Relaxed surfaces of Y4TiN4 (R-3m)

Miller indices refer to the conventional cell with roughly a = 3.4 Å, c = 42.0 Å. A slab's termination, or an adsorbate's site, needn't be the most stable one. Unless it was free, the lattice is the bulk crystal's, which may come from another functional.

A (0001) slab (4 N, 1 Ti and 4 Y atoms), relaxed in r2SCAN:
9
Lattice="3.3851 0 0 -1.6926 2.9316 0 0 0 25.8934" pbc="T T F"
Y 0 0 7.598
N 0 1.954 8.908
Y 1.693 0.977 10.403
N 0 0 11.813
Ti 0 1.954 12.947
N 1.693 0.977 14.081
Y 0 0 15.49
N 0 1.954 16.986
Y 1.693 0.977 18.295

A (1 0 -1 10) slab (20 N, 5 Ti and 20 Y atoms), relaxed in r2SCAN:
45
Lattice="3.3851 0 0 0 16.9999 0 0 0 25.2262" pbc="T T F"
Y 0 0.531 7.295
N 1.693 1.998 7.631
Y 0 13.293 7.731
Y 0 3.931 7.793
N 1.693 11.796 7.869
N 1.693 5.554 8.005
Y 0 10 8.068
N 1.693 8.415 8.255
Ti 0 7.002 8.387
Y 1.693 1.961 9.978
N 0 13.592 10.04
N 0 3.578 10.147
Y 1.693 15.216 10.098
Y 1.693 5.315 10.34
N 0 7.072 10.312
Y 1.693 11.791 10.312
N 0 10.079 10.391
Ti 1.693 8.625 10.46
N 1.693 15.315 12.447
Y 0 3.585 12.594
N 1.693 8.748 12.555
Ti 0 10.259 12.613
Y 0 13.521 12.562
Y 0 16.933 12.633
Y 0 6.998 12.664
N 1.693 11.77 12.672
N 1.693 5.204 12.779
N 0 10.439 14.835
Ti 1.693 11.893 14.766
Y 1.693 8.727 14.914
N 0 13.446 14.914
Y 1.693 15.204 14.887
Y 1.693 5.303 15.128
N 0 16.94 15.079
Y 1.693 1.558 15.248
N 0 6.926 15.186
Ti 0 13.516 16.839
N 1.693 12.104 16.971
Y 0 10.519 17.158
N 1.693 14.964 17.221
N 1.693 8.722 17.357
Y 0 16.587 17.434
Y 0 7.225 17.495
N 1.693 1.52 17.595
Y 0 2.988 17.932

A (10-17) slab (16 N, 4 Ti and 16 Y atoms), relaxed in r2SCAN:
36
Lattice="3.3851 0 0 -1.6926 15.5015 0 0 0 25.533" pbc="T T F"
Y 0 8.222 7.222
N 1.693 9.563 7.791
Y 0 11.354 8.329
N 1.693 12.92 8.794
N 0 0.191 9.444
Ti 0 14.277 9.366
Y 1.693 1.804 9.473
N 0 3.6 9.576
Y 1.693 5.125 9.641
Y 1.693 8.998 10.155
N 0 10.592 10.599
Y 1.693 12.272 11.043
N 0 14.019 11.264
Ti 0 0.052 11.614
N 1.693 1.484 11.775
Y 0 3.218 11.948
N 1.693 5.014 12.075
Y 0 6.573 12.488
Y 0 10.222 13.045
N 1.693 11.781 13.458
Y 0 13.577 13.585
N 1.693 15.311 13.758
Ti 1.693 1.242 13.919
N 0 2.776 14.269
Y 1.693 4.523 14.49
N 0 6.203 14.934
Y 1.693 7.797 15.378
Y 1.693 11.67 15.892
N 0 13.195 15.957
N 1.693 1.103 16.089
Y 1.693 14.991 16.06
Ti 0 2.518 16.167
N 1.693 3.875 16.739
Y 0 5.442 17.204
N 1.693 7.232 17.742
Y 0 8.573 18.311

A (10-14) slab (16 N, 4 Ti and 16 Y atoms), relaxed in r2SCAN:
36
Lattice="3.3851 0 0 0 14.4494 0 0 0 28.4274" pbc="T T F"
Y 0 9.409 6.952
N 1.693 10.541 7.789
Y 0 12.064 8.788
N 1.693 13.457 9.621
Y 1.693 9.295 10.002
Ti 0 0.175 10.486
N 0 10.747 10.794
N 1.693 1.522 10.889
Y 0 3.079 11.278
Y 1.693 12.265 11.634
N 1.693 4.765 11.807
Y 0 6.234 12.212
N 0 13.917 12.26
Ti 1.693 0.884 12.96
Y 0 9.778 13.12
N 0 2.237 13.45
N 1.693 11.225 13.849
Y 1.693 3.88 14.021
Y 0 12.949 14.406
N 0 5.603 14.579
N 1.693 0.142 14.977
Y 1.693 7.051 15.307
Ti 0 1.495 15.467
N 1.693 2.912 16.167
Y 1.693 10.594 16.215
N 0 12.064 16.62
Y 0 4.564 16.793
Y 1.693 13.749 17.149
N 0 0.857 17.539
N 1.693 6.081 17.634
Ti 1.693 2.204 17.942
Y 0 7.533 18.425
N 0 3.371 18.806
Y 1.693 4.764 19.64
N 0 6.288 20.638
Y 1.693 7.42 21.475
